Relaxed structures from a DFT study of benzene adsorbed on amorphous SiO2 with 2.1 OSiMe3 and 2.1 OH per nm²

They can include metastable forms and reference structures, such as a clean host or a free molecule. Learned potentials proposed many of the starting structures, and made any amorphous part.

A slab (C15H42O60Si32), relaxed in r2SCAN+rVV10 with the first 34 atoms held:
149
Lattice="12.0481 0 0 -0.1842 12.0409 0 0 0 35" pbc="T T F"
H 6.495 8.504 5
H 1.397 2.37 5.221
H 5.891 4.253 5.189
H 11.44 11.547 5.236
O 0.269 11.591 5.618
O 0.771 2.226 5.933
O 8.161 3.645 6.092
H 10.633 4.226 6.212
Si 6.606 3.958 6.436
Si 6.571 8.685 6.449
Si 0.771 0.764 6.654
O 7.192 10.182 6.744
H 2.94 4.14 6.884
Si 9.444 3.98 7.027
O 5.941 2.668 7.147
O 7.549 7.546 7.092
O 5.076 8.57 7.086
O 2.237 0.405 7.21
O 6.488 5.182 7.481
O 9.145 0.083 7.704
O 11.695 0.874 7.784
O 9.067 5.368 7.81
O 3.884 10.753 7.875
O 9.703 2.679 7.951
Si 7.654 6.183 7.968
Si 7.948 10.878 8
Si 3.326 0.06 8.346
Si 10.2 1.178 8.301
Si 4.285 9.267 8.312
O 8.806 9.659 8.647
O 2.967 8.441 8.835
O 6.863 11.426 9.101
O 5.329 9.28 9.562
O 2.308 11.819 9.685
Si 3.011 4.293 8.328
O 3.002 5.89 8.453
O 4.471 1.166 8.663
Si 5.363 2.518 8.666
O 4.382 3.749 8.988
O 1.804 3.585 9.149
O 7.345 6.419 9.544
Si 2.842 7.017 9.566
O 6.537 2.641 9.796
O 10.332 1.082 9.907
Si 9.205 9.483 10.211
O 1.397 6.782 10.27
O 10.69 10.021 10.464
O 11.743 3.246 10.56
O 4.128 7.019 10.569
Si 1.31 3.303 10.669
O 9.015 7.972 10.731
Si 7.098 11.473 10.711
O 9.058 3.164 10.774
Si 10.463 2.339 10.934
Si 4.954 8.394 10.902
Si 7.61 2.453 10.998
Si 7.67 7.094 10.973
Si 2.013 0.287 11.138
O 7.892 0.868 11.093
O 8.191 10.369 11.091
O 1.98 1.92 11.22
O 0.331 11.812 11.364
O 6.397 7.983 11.481
O 1.709 4.569 11.632
Si 1.165 6.107 11.733
O 5.848 11.229 11.709
O 3.951 9.232 11.848
Si 11.408 10.607 11.787
O 7.962 6.076 12.193
O 11.701 6.105 12.336
O 0.206 9.339 12.331
O 2.763 11.622 12.263
O 10.728 1.82 12.433
O 7.146 2.857 12.506
O 1.932 7.173 12.708
O 10.344 11.247 12.843
Si 3.358 10.268 12.941
Si 1.125 8.46 13.332
Si 5.948 11.276 13.361
Si 10.276 0.69 13.5
O 6.16 0.784 13.8
Si 7.343 1.876 13.802
Si 8.172 6.462 13.768
O 2.247 9.501 13.85
O 8.742 1.074 13.855
Si 11.316 6.43 13.902
H 7.399 9.591 13.878
O 4.558 10.675 13.929
O 9.746 6.716 14.013
O 7.233 10.549 13.97
O 7.455 7.885 14.144
O 0.091 7.779 14.385
H 7.49 4.442 14.749
H 6.639 7.795 14.656
O 11.147 0.789 14.846
O 11.76 5.204 14.831
O 7.517 5.414 14.785
H 4.142 1.854 15.146
O 7.15 2.779 15.131
H 10.621 9.665 15.214
H 4.172 3.596 15.436
H 1.4 11.038 15.541
H 2.672 6.555 15.58
H 5.04 5.813 15.701
H 9.189 10.494 15.821
C 4.38 2.622 15.886
C 10.247 10.298 16.021
H 1.026 2.847 16.128
H 9.878 3.135 16.118
C 4.741 6.764 16.126
C 3.416 7.182 16.061
Si 11.2 11.887 16.198
H 1.701 0.52 16.425
Si 11.654 4.831 16.448
C 0.983 11.608 16.373
H 5.836 12.031 16.448
Si 6.143 2.473 16.452
H 9.2 4.719 16.514
H 2.019 8.738 16.543
H 1.981 4.239 16.644
C 3.049 8.409 16.601
H 3.7 2.498 16.731
C 10.011 4.023 16.741
C 5.695 7.573 16.739
C 1.04 3.708 16.801
H 6.723 7.233 16.814
H 10.311 9.721 16.948
H 7.546 0.54 17.145
C 6.475 0.751 17.085
H 10.991 7.113 17.149
C 4.006 9.23 17.185
H 6.592 4.749 17.313
H 0.685 6.89 17.328
C 5.33 8.813 17.256
H 1.198 11.059 17.294
C 11.765 6.401 17.447
H 9.715 1.031 17.613
H 3.72 10.199 17.577
C 10.769 0.763 17.698
C 6.554 3.746 17.739
H 6.078 9.452 17.712
H 1.034 3.342 17.831
H 9.908 3.717 17.785
H 11.334 1.68 17.87
H 6.062 0.637 18.091
H 7.517 3.544 18.21
H 5.79 3.745 18.521
H 11.627 6.187 18.51
H 10.883 0.129 18.583

A slab (C15H42O60Si32), relaxed in r2SCAN+rVV10 with the first 34 atoms held:
149
Lattice="12.0481 0 0 -0.1842 12.0409 0 0 0 35" pbc="T T F"
H 6.495 8.504 5
H 1.397 2.37 5.221
H 5.891 4.253 5.189
H 11.44 11.547 5.236
O 0.269 11.591 5.618
O 0.771 2.226 5.933
O 8.161 3.645 6.092
H 10.633 4.226 6.212
Si 6.606 3.958 6.436
Si 6.571 8.685 6.449
Si 0.771 0.764 6.654
O 7.192 10.182 6.744
H 2.94 4.14 6.884
Si 9.444 3.98 7.027
O 5.941 2.668 7.147
O 7.549 7.546 7.092
O 5.076 8.57 7.086
O 2.237 0.405 7.21
O 6.488 5.182 7.481
O 9.145 0.083 7.704
O 11.695 0.874 7.784
O 9.067 5.368 7.81
O 3.884 10.753 7.875
O 9.703 2.679 7.951
Si 7.654 6.183 7.968
Si 7.948 10.878 8
Si 3.326 0.06 8.346
Si 10.2 1.178 8.301
Si 4.285 9.267 8.312
O 8.806 9.659 8.647
O 2.967 8.441 8.835
O 6.863 11.426 9.101
O 5.329 9.28 9.562
O 2.308 11.819 9.685
Si 3.015 4.296 8.332
O 3.023 5.893 8.454
O 4.473 1.161 8.66
Si 5.365 2.513 8.666
O 4.384 3.742 8.991
O 1.805 3.605 9.164
O 7.317 6.44 9.527
Si 2.857 7.017 9.57
O 6.539 2.611 9.797
O 10.339 1.094 9.907
Si 9.203 9.471 10.209
O 1.416 6.781 10.275
O 10.684 10.019 10.464
O 11.739 3.254 10.572
O 4.144 7.023 10.572
Si 1.306 3.317 10.683
O 9.011 7.963 10.72
Si 7.1 11.477 10.702
O 9.044 3.161 10.799
Si 10.458 2.347 10.942
Si 4.969 8.394 10.911
Si 7.605 2.428 11.006
Si 7.669 7.077 10.963
Si 2.01 0.294 11.138
O 7.94 0.848 11.077
O 8.176 10.351 11.102
O 1.983 1.928 11.222
O 0.317 11.838 11.362
O 6.413 7.982 11.506
O 1.696 4.58 11.656
Si 1.169 6.127 11.746
O 5.848 11.269 11.701
O 3.962 9.242 11.847
Si 11.409 10.619 11.778
O 7.974 5.996 12.108
O 11.701 6.167 12.322
O 0.246 9.379 12.316
O 2.756 11.618 12.263
O 10.723 1.819 12.439
O 7.086 2.767 12.505
O 1.942 7.194 12.716
O 10.303 11.242 12.815
Si 3.36 10.269 12.946
Si 1.142 8.488 13.335
H 7.951 10.237 13.295
Si 5.948 11.221 13.35
Si 10.277 0.69 13.501
Si 8.317 6.22 13.696
Si 7.326 1.845 13.84
H 4.274 3.434 13.765
O 9.716 7.048 13.799
O 7.146 10.235 13.828
O 6.208 0.69 13.888
O 8.74 1.054 13.888
H 5.236 4.911 13.918
Si 11.249 6.565 13.859
O 2.268 9.508 13.879
O 4.563 10.659 13.932
H 6.984 7.977 14.216
O 8.612 4.834 14.429
O 7.131 7.047 14.428
O 0.091 7.851 14.382
C 4.652 4.175 14.475
H 7.958 4.178 14.719
O 11.167 0.723 14.831
O 11.55 5.332 14.822
H 3.788 4.7 14.894
O 7.08 2.792 15.125
H 10.473 9.66 15.202
H 0.407 2.611 15.725
H 9 10.482 15.741
Si 5.662 3.395 15.831
H 1.855 3.613 15.791
H 1.216 10.938 15.835
H 4.444 1.238 15.913
H 4.967 7.677 15.939
C 10.048 10.288 15.988
Si 11.005 11.866 16.24
C 0.909 3.396 16.294
Si 11.899 4.92 16.389
C 4.77 1.983 16.642
H 6.735 5.496 16.564
H 1.722 6.526 16.649
C 5.122 8.525 16.596
H 3.057 9.121 16.592
C 0.741 11.519 16.629
H 1.494 0.403 16.75
H 9.722 3.825 16.787
H 7.235 8.187 16.757
H 10.057 9.701 16.911
C 4.052 9.333 16.966
C 6.237 4.66 17.06
C 6.403 8.812 17.058
H 3.886 2.347 17.173
C 0.793 6.317 17.187
H 0.209 7.241 17.204
H 9.354 1.102 17.283
H 1.142 3.005 17.289
C 10.294 4.614 17.277
H 9.675 5.515 17.271
H 5.412 1.477 17.365
C 10.376 0.84 17.57
H 5.389 5.068 17.616
H 0.829 10.945 17.556
H 10.918 1.767 17.763
H 6.934 4.226 17.781
C 4.262 10.426 17.799
C 6.611 9.904 17.893
H 3.43 11.062 18.076
H 1.056 6.068 18.219
H 10.459 4.326 18.318
H 7.609 10.128 18.254
C 5.541 10.709 18.266
H 10.325 0.279 18.508
H 5.704 11.556 18.922

A slab (C15H42O60Si32), relaxed in r2SCAN+rVV10 with the first 34 atoms held:
149
Lattice="12.0481 0 0 -0.1842 12.0409 0 0 0 35" pbc="T T F"
H 6.495 8.504 5
H 1.397 2.37 5.221
H 5.891 4.253 5.189
H 11.44 11.547 5.236
O 0.269 11.591 5.618
O 0.771 2.226 5.933
O 8.161 3.645 6.092
H 10.633 4.226 6.212
Si 6.606 3.958 6.436
Si 6.571 8.685 6.449
Si 0.771 0.764 6.654
O 7.192 10.182 6.744
H 2.94 4.14 6.884
Si 9.444 3.98 7.027
O 5.941 2.668 7.147
O 7.549 7.546 7.092
O 5.076 8.57 7.086
O 2.237 0.405 7.21
O 6.488 5.182 7.481
O 9.145 0.083 7.704
O 11.695 0.874 7.784
O 9.067 5.368 7.81
O 3.884 10.753 7.875
O 9.703 2.679 7.951
Si 7.654 6.183 7.968
Si 7.948 10.878 8
Si 3.326 0.06 8.346
Si 10.2 1.178 8.301
Si 4.285 9.267 8.312
O 8.806 9.659 8.647
O 2.967 8.441 8.835
O 6.863 11.426 9.101
O 5.329 9.28 9.562
O 2.308 11.819 9.685
Si 3.014 4.295 8.332
O 3.016 5.892 8.454
O 4.473 1.163 8.661
Si 5.367 2.514 8.669
O 4.385 3.745 8.989
O 1.806 3.6 9.163
O 7.319 6.434 9.53
Si 2.853 7.018 9.57
O 6.532 2.615 9.812
O 10.33 1.088 9.907
Si 9.204 9.469 10.209
O 1.411 6.785 10.275
O 10.689 10.006 10.465
O 11.734 3.247 10.561
O 4.142 7.021 10.57
Si 1.301 3.313 10.68
O 9.006 7.962 10.722
Si 7.101 11.475 10.7
O 9.042 3.159 10.801
Si 10.455 2.343 10.939
Si 4.962 8.395 10.908
Si 7.602 2.43 11.021
Si 7.661 7.079 10.966
Si 2.01 0.291 11.139
O 7.927 0.849 11.088
O 8.187 10.359 11.101
O 1.979 1.925 11.223
O 0.316 11.834 11.352
O 6.409 7.993 11.498
O 1.68 4.578 11.653
Si 1.156 6.126 11.743
O 5.844 11.252 11.69
O 3.949 9.24 11.841
Si 11.418 10.609 11.774
O 7.951 6.016 12.133
O 11.686 6.175 12.313
O 0.266 9.376 12.309
O 2.748 11.613 12.269
O 10.729 1.815 12.434
O 7.111 2.771 12.533
O 1.937 7.18 12.72
O 10.32 11.231 12.819
Si 3.357 10.262 12.948
Si 1.145 8.479 13.338
H 7.967 10.247 13.275
Si 5.953 11.203 13.336
Si 10.298 0.682 13.498
Si 8.261 6.314 13.719
Si 11.228 6.57 13.85
O 9.703 7.069 13.802
O 7.156 10.211 13.801
O 6.234 0.666 13.873
O 8.762 1.031 13.891
Si 7.347 1.826 13.853
O 2.274 9.494 13.886
O 4.57 10.645 13.926
H 7.026 8.177 14.119
O 7.119 7.25 14.381
O 0.083 7.847 14.377
O 8.457 4.96 14.543
H 7.789 4.281 14.715
O 11.203 0.731 14.819
O 11.509 5.327 14.807
H 4.027 2.033 15.154
O 7.108 2.743 15.153
H 10.448 9.661 15.216
H 5.037 5.002 15.314
H 0.563 2.66 15.669
H 9.009 10.557 15.724
H 1.925 3.779 15.78
H 1.242 10.866 15.77
H 5.056 7.893 15.961
C 10.044 10.32 15.988
C 4.508 1.859 16.119
H 4.774 0.802 16.177
Si 11.063 11.864 16.221
C 0.993 3.472 16.261
C 5.473 4.759 16.287
Si 5.973 2.971 16.379
Si 11.871 4.912 16.37
H 6.316 5.437 16.444
C 5.143 8.749 16.62
H 7.286 8.741 16.56
C 0.794 11.465 16.567
H 1.577 0.332 16.673
H 9.763 3.68 16.687
H 1.584 6.622 16.703
H 3.021 9.015 16.84
H 3.767 2.062 16.898
H 10.018 9.75 16.921
H 4.723 4.983 17.05
C 6.404 9.229 16.957
C 4.005 9.376 17.117
C 10.276 4.481 17.223
H 9.606 5.344 17.235
C 0.655 6.353 17.211
H 0.016 7.24 17.222
H 9.501 1.175 17.326
H 1.244 3.08 17.25
H 0.88 10.893 17.495
C 10.511 0.848 17.587
H 11.105 1.74 17.789
C 6.528 10.335 17.793
H 7.165 1.54 17.995
C 6.839 2.582 17.976
C 4.129 10.477 17.957
H 7.716 3.217 18.117
H 7.512 10.709 18.053
H 0.901 6.105 18.247
H 10.44 4.159 18.254
H 3.243 10.968 18.34
C 5.39 10.955 18.297
H 10.446 0.27 18.512
H 6.17 2.738 18.826
H 5.484 11.813 18.953

A slab (C15H42O60Si32), relaxed in r2SCAN+rVV10 with the first 34 atoms held:
149
Lattice="12.0481 0 0 -0.1842 12.0409 0 0 0 35" pbc="T T F"
H 6.495 8.504 5
H 1.397 2.37 5.221
H 5.891 4.253 5.189
H 11.44 11.547 5.236
O 0.269 11.591 5.618
O 0.771 2.226 5.933
O 8.161 3.645 6.092
H 10.633 4.226 6.212
Si 6.606 3.958 6.436
Si 6.571 8.685 6.449
Si 0.771 0.764 6.654
O 7.192 10.182 6.744
H 2.94 4.14 6.884
Si 9.444 3.98 7.027
O 5.941 2.668 7.147
O 7.549 7.546 7.092
O 5.076 8.57 7.086
O 2.237 0.405 7.21
O 6.488 5.182 7.481
O 9.145 0.083 7.704
O 11.695 0.874 7.784
O 9.067 5.368 7.81
O 3.884 10.753 7.875
O 9.703 2.679 7.951
Si 7.654 6.183 7.968
Si 7.948 10.878 8
Si 3.326 0.06 8.346
Si 10.2 1.178 8.301
Si 4.285 9.267 8.312
O 8.806 9.659 8.647
O 2.967 8.441 8.835
O 6.863 11.426 9.101
O 5.329 9.28 9.562
O 2.308 11.819 9.685
Si 3.016 4.296 8.332
O 3.025 5.893 8.453
O 4.473 1.161 8.66
Si 5.365 2.512 8.666
O 4.384 3.742 8.991
O 1.805 3.607 9.164
O 7.318 6.439 9.528
Si 2.857 7.018 9.57
O 6.539 2.611 9.796
O 10.339 1.094 9.907
Si 9.203 9.472 10.209
O 1.416 6.781 10.274
O 10.684 10.02 10.465
O 11.739 3.254 10.572
O 4.145 7.023 10.572
Si 1.307 3.318 10.683
O 9.012 7.963 10.72
Si 7.101 11.477 10.702
O 9.044 3.162 10.796
Si 10.459 2.348 10.941
Si 4.969 8.395 10.911
Si 7.606 2.428 11.005
Si 7.67 7.077 10.964
Si 2.01 0.295 11.138
O 7.94 0.849 11.077
O 8.176 10.351 11.102
O 1.984 1.929 11.221
O 0.317 11.839 11.362
O 6.414 7.982 11.505
O 1.695 4.581 11.656
Si 1.169 6.129 11.746
O 5.848 11.272 11.701
O 3.963 9.243 11.848
Si 11.408 10.62 11.778
O 7.976 5.998 12.112
O 11.701 6.17 12.321
O 0.247 9.382 12.317
O 2.756 11.619 12.263
O 10.722 1.821 12.439
O 7.088 2.77 12.504
O 1.943 7.196 12.715
O 10.302 11.245 12.814
Si 3.361 10.27 12.946
Si 1.143 8.491 13.335
H 7.953 10.244 13.293
Si 5.949 11.224 13.35
Si 10.276 0.692 13.5
H 4.287 3.471 13.749
Si 8.318 6.231 13.699
Si 7.326 1.848 13.839
O 9.72 7.055 13.799
O 7.148 10.238 13.827
O 6.208 0.693 13.887
O 8.74 1.057 13.889
H 5.258 4.941 13.91
Si 11.251 6.568 13.859
O 2.27 9.509 13.879
O 4.564 10.661 13.932
H 6.991 7.997 14.207
O 8.609 4.85 14.443
O 7.134 7.067 14.425
O 0.094 7.854 14.382
C 4.666 4.206 14.463
H 7.958 4.185 14.718
O 11.168 0.725 14.829
O 11.551 5.335 14.821
H 3.805 4.736 14.881
O 7.079 2.799 15.121
H 10.468 9.663 15.205
H 0.409 2.607 15.704
H 1.865 3.599 15.742
H 8.999 10.492 15.743
Si 5.663 3.415 15.822
H 1.215 10.928 15.824
H 4.419 1.273 15.893
H 4.985 7.687 15.942
C 10.046 10.294 15.99
Si 11.011 11.868 16.238
C 0.928 3.388 16.263
Si 11.931 4.921 16.379
C 4.753 2.011 16.625
H 6.75 5.507 16.564
H 1.772 6.511 16.597
C 5.133 8.544 16.591
H 3.06 9.111 16.597
C 0.747 11.514 16.619
H 1.505 0.395 16.733
H 7.251 8.237 16.738
H 9.753 3.846 16.818
H 10.053 9.708 16.915
C 6.412 8.853 17.04
C 4.054 9.34 16.961
C 6.244 4.672 17.056
H 3.873 2.384 17.156
C 0.855 6.309 17.158
H 0.281 7.238 17.191
H 9.371 1.113 17.292
H 5.388 1.495 17.348
H 1.177 2.996 17.253
C 10.341 4.629 17.298
H 9.731 5.536 17.305
H 0.837 10.942 17.547
C 10.394 0.846 17.573
H 5.397 5.085 17.61
H 10.94 1.771 17.762
H 6.936 4.232 17.778
C 4.255 10.443 17.783
C 6.612 9.955 17.864
H 3.416 11.07 18.062
H 1.142 6.055 18.181
H 7.61 10.196 18.214
C 5.533 10.747 18.238
H 10.522 4.338 18.336
H 10.346 0.286 18.511
H 5.689 11.602 18.887

A slab (C9H36O60Si32), relaxed in r2SCAN+rVV10 with the first 34 atoms held:
137
Lattice="12.0481 0 0 -0.1842 12.0409 0 0 0 31" pbc="T T F"
H 6.495 8.504 5
H 1.397 2.37 5.221
H 5.891 4.253 5.189
H 11.44 11.547 5.236
O 0.269 11.591 5.618
O 0.771 2.226 5.933
O 8.161 3.645 6.092
H 10.633 4.226 6.212
Si 6.606 3.958 6.436
Si 6.571 8.685 6.449
Si 0.771 0.764 6.654
O 7.192 10.182 6.744
H 2.94 4.14 6.884
Si 9.444 3.98 7.027
O 5.941 2.668 7.147
O 7.549 7.546 7.092
O 5.076 8.57 7.086
O 2.237 0.405 7.21
O 6.488 5.182 7.481
O 9.145 0.083 7.704
O 11.695 0.874 7.784
O 9.067 5.368 7.81
O 3.884 10.753 7.875
O 9.703 2.679 7.951
Si 7.654 6.183 7.968
Si 7.948 10.878 8
Si 3.326 0.06 8.346
Si 10.2 1.178 8.301
Si 4.285 9.267 8.312
O 8.806 9.659 8.647
O 2.967 8.441 8.835
O 6.863 11.426 9.101
O 5.329 9.28 9.562
O 2.308 11.819 9.685
Si 3.013 4.293 8.328
O 3.004 5.89 8.45
O 4.471 1.166 8.662
Si 5.364 2.518 8.665
O 4.384 3.751 8.987
O 1.809 3.584 9.152
O 7.333 6.416 9.541
Si 2.839 7.016 9.564
O 6.538 2.638 9.793
O 10.331 1.08 9.906
Si 9.202 9.477 10.214
O 1.392 6.78 10.263
O 11.741 3.246 10.548
O 10.691 9.997 10.484
O 4.123 7.02 10.569
Si 1.306 3.302 10.669
O 9.002 7.965 10.727
Si 7.101 11.476 10.711
O 9.058 3.167 10.768
Si 10.463 2.341 10.93
Si 4.949 8.395 10.899
Si 7.612 2.454 10.995
Si 7.657 7.089 10.97
Si 2.006 0.284 11.138
O 7.899 0.869 11.091
O 8.19 10.368 11.09
O 1.975 1.917 11.223
O 0.321 11.811 11.351
O 6.389 7.983 11.484
O 1.695 4.571 11.634
Si 1.155 6.111 11.728
O 5.85 11.241 11.71
O 3.953 9.236 11.85
Si 11.407 10.606 11.798
O 7.93 6.069 12.193
O 11.69 6.127 12.322
O 2.743 11.609 12.271
O 10.732 1.827 12.428
O 0.228 9.362 12.364
O 7.144 2.861 12.499
O 1.934 7.171 12.699
O 10.341 11.256 12.845
Si 3.359 10.265 12.948
Si 1.14 8.454 13.348
Si 5.953 11.29 13.36
Si 10.28 0.702 13.501
O 6.169 0.794 13.806
Si 7.348 1.892 13.804
Si 8.174 6.491 13.756
O 8.748 1.093 13.859
Si 11.269 6.476 13.875
O 9.724 6.896 13.92
O 2.284 9.467 13.879
H 7.388 9.598 13.901
O 4.564 10.682 13.926
O 7.236 10.56 13.97
O 7.385 7.878 14.154
H 6.478 7.74 14.44
O 0.108 7.767 14.392
H 7.556 4.447 14.746
O 11.16 0.807 14.839
O 11.572 5.212 14.804
O 7.64 5.415 14.803
O 7.155 2.811 15.121
H 4.173 1.706 15.163
H 4.145 3.47 15.242
H 10.629 9.68 15.204
H 1.42 11.091 15.419
C 4.369 2.563 15.809
H 9.218 10.522 15.844
H 0.907 2.821 15.962
C 10.278 10.316 16.019
Si 11.247 11.897 16.181
H 9.81 3.197 16.292
H 1.951 4.197 16.315
C 1.031 11.611 16.295
H 1.753 0.518 16.386
Si 6.118 2.57 16.434
Si 11.642 4.85 16.424
H 6.463 0.113 16.521
H 3.671 2.52 16.648
C 1.03 3.692 16.611
H 9.209 4.802 16.712
C 10.016 4.088 16.89
H 10.356 9.738 16.945
H 6.295 4.945 17.09
H 0.811 6.902 17.11
C 6.552 0.943 17.225
H 11.116 7.141 17.204
H 1.276 11.004 17.171
C 11.918 6.422 17.386
H 7.571 0.946 17.617
H 9.791 1.033 17.621
H 1.157 3.342 17.638
C 6.391 3.986 17.602
C 10.848 0.772 17.693
H 11.41 1.693 17.854
H 9.993 3.799 17.943
H 5.878 0.739 18.062
H 7.38 3.948 18.059
H 5.648 3.952 18.403
H 11.943 6.218 18.46
H 10.975 0.142 18.578
